Relaxed structures from a DFT study of the aqueous cleavage of the Si-N bond of Si(NHSiH3)2F-NHSiH3 (a cluster model of silicon nitride) by NH2O⁻; 3 further explicit waters

They can include metastable forms and fragments. Learned potentials proposed many of the starting structures.

The reactants' complex (1 F, 20 H, 4 N, 4 O and 4 Si atoms, charge -1, singlet), relaxed in B3LYP-D4 in a continuum of water:
33
pbc="F F F"
F 2.992 0.58 -0.163
Si 1.421 0.779 0.254
N 1.38 2.403 0.795
Si 0.029 3.347 1.328
N 1.055 -0.314 1.518
Si 1.366 -0.073 3.206
N 0.436 0.499 -1.093
Si -0.019 1.607 -2.331
O -0.755 -2.001 -1.446
N -2.11 -1.727 -1.085
O 0.528 -3.045 0.531
O -2.009 -0.576 1.396
O -0.546 -2.403 -3.985
H 2.288 2.87 0.836
H -1.175 2.488 1.244
H 0.207 3.809 2.729
H -0.167 4.554 0.484
H 0.931 -1.302 1.235
H 1.051 -1.341 3.908
H 0.511 1.012 3.751
H 2.779 0.295 3.493
H 0.02 -0.462 -1.199
H -0.779 0.86 -3.362
H 1.159 2.253 -2.972
H -0.88 2.71 -1.823
H -2.643 -2.598 -1.192
H -2.494 -1.096 -1.799
H -0.12 -3.454 1.123
H -0.02 -2.655 -0.241
H -1.056 -0.382 1.473
H -2.094 -1.007 0.488
H -0.631 -2.276 -2.974
H -0.658 -3.353 -4.128

The products' complex (1 F, 20 H, 4 N, 4 O and 4 Si atoms, charge -1, singlet), relaxed in B3LYP-D4 in a continuum of water:
33
pbc="F F F"
F 0.262 1.783 1.322
Si 0.699 0.939 -0.154
N -0.796 1.492 -0.863
Si -1.997 2.467 -0.106
N 0.749 -0.553 0.751
Si 0.613 -0.723 2.456
N -2.353 -1.365 -0.732
Si -2.082 -2.697 0.341
O 1.108 0.137 -1.724
N 2.499 -0.084 -1.964
O 2.12 1.863 -0.203
O -0.567 -1.588 -2.978
O 3.494 2.165 2.131
H 3.072 1.555 2.754
H -2.609 1.819 1.084
H -1.533 3.816 0.313
H -3.085 2.672 -1.104
H 0.98 -1.396 0.231
H -0.704 -0.313 3.008
H 0.798 -2.165 2.779
H 1.65 0.027 3.221
H -1.843 -0.493 -0.558
H -0.737 -3.274 0.101
H -2.178 -2.369 1.79
H -3.113 -3.719 0.028
H 2.608 -0.045 -2.981
H 2.699 -1.054 -1.698
H 2.716 1.44 -0.862
H -0.91 1.335 -1.863
H -1.288 -1.621 -2.307
H 0.078 -0.963 -2.559
H -3.326 -1.144 -0.948
H 2.975 2.054 1.294

An intermediate (1 F, 20 H, 4 N, 4 O and 4 Si atoms, charge -1, singlet), relaxed in B3LYP-D4 in a continuum of water:
33
pbc="F F F"
F -0.809 -1.407 -0.86
Si -0.071 0.145 -0.355
N 1.463 -0.467 -0.983
Si 1.576 -1.727 -2.164
N -1.195 0.944 -1.422
Si -2.551 0.236 -2.202
N -0.524 -0.264 1.283
Si -1.206 -1.749 1.813
O 0.779 1.662 0.112
N -0.014 2.688 0.715
O 2.723 -1.567 1.357
O -2.661 2.123 1.431
O 2.86 1.24 1.853
H 2.194 0.241 -1.067
H 1.352 -3.074 -1.583
H 2.97 -1.7 -2.69
H 0.668 -1.574 -3.331
H -1.131 1.957 -1.488
H -2.209 -0.74 -3.271
H -3.308 1.342 -2.856
H -3.499 -0.447 -1.28
H 0.084 3.508 0.107
H -0.402 -2.959 1.492
H -2.584 -1.994 1.309
H -1.298 -1.68 3.301
H -1.731 2.347 1.144
H 0.472 2.941 1.582
H 2.256 -1.261 0.537
H 3.552 -1.955 1.037
H -0.201 0.36 2.019
H -2.643 1.153 1.433
H 2.949 0.265 1.824
H 2.138 1.411 1.201

An intermediate (1 F, 20 H, 4 N, 4 O and 4 Si atoms, charge -1, singlet), relaxed in B3LYP-D4 in a continuum of water:
33
pbc="F F F"
F 0.515 0.656 -2.147
Si 0.463 0.498 -0.414
N -1.264 0.531 -0.45
Si -2.258 0.714 -1.844
N 1.411 1.945 -0.266
Si 1.992 2.924 -1.562
N 0.497 0.183 1.524
Si 2.02 -0.394 2.263
O 1.281 -0.994 -0.474
N 1.12 -1.885 -1.584
O -3.179 -0.083 2.087
O -1.273 -1.811 1.885
O -1.183 -3.12 -0.446
H -2.464 -0.814 2.043
H -2.043 1.996 -2.567
H -2.111 -0.378 -2.843
H -3.671 0.697 -1.376
H 1.632 2.296 0.663
H 2.742 4.054 -0.948
H 0.917 3.51 -2.405
H 2.927 2.211 -2.472
H 0.142 1.01 2.018
H 2.033 -1.869 2.227
H 3.19 0.171 1.562
H 2.033 0.066 3.673
H -1.781 0.402 0.42
H 1.961 -2.467 -1.556
H -0.225 -0.604 1.705
H -1.201 -2.645 0.437
H -3.908 -0.409 1.54
H -1.097 -2.344 2.673
H -0.417 -2.732 -0.934
H 1.2 -1.315 -2.434

A reactant or product on its own (1 F, 10 H, 3 N, 1 O and 3 Si atoms, singlet), relaxed in B3LYP-D4 in a continuum of water:
18
pbc="F F F"
N 2.199 -1.099 0.644
O 1.42 -1.877 -0.3
Si 0.049 -1.032 -0.71
F -0.504 -1.967 -1.91
N -1.003 -0.984 0.617
Si -2.353 0.048 0.978
N 0.296 0.503 -1.385
Si 0.714 1.998 -0.608
H 2.301 -1.715 1.457
H 3.127 -1.04 0.216
H -0.84 -1.722 1.307
H -2.132 0.801 2.239
H -3.597 -0.748 1.139
H -2.518 1.001 -0.143
H 0.374 0.513 -2.405
H 0.253 1.937 0.797
H 0.041 3.119 -1.31
H 2.176 2.265 -0.622
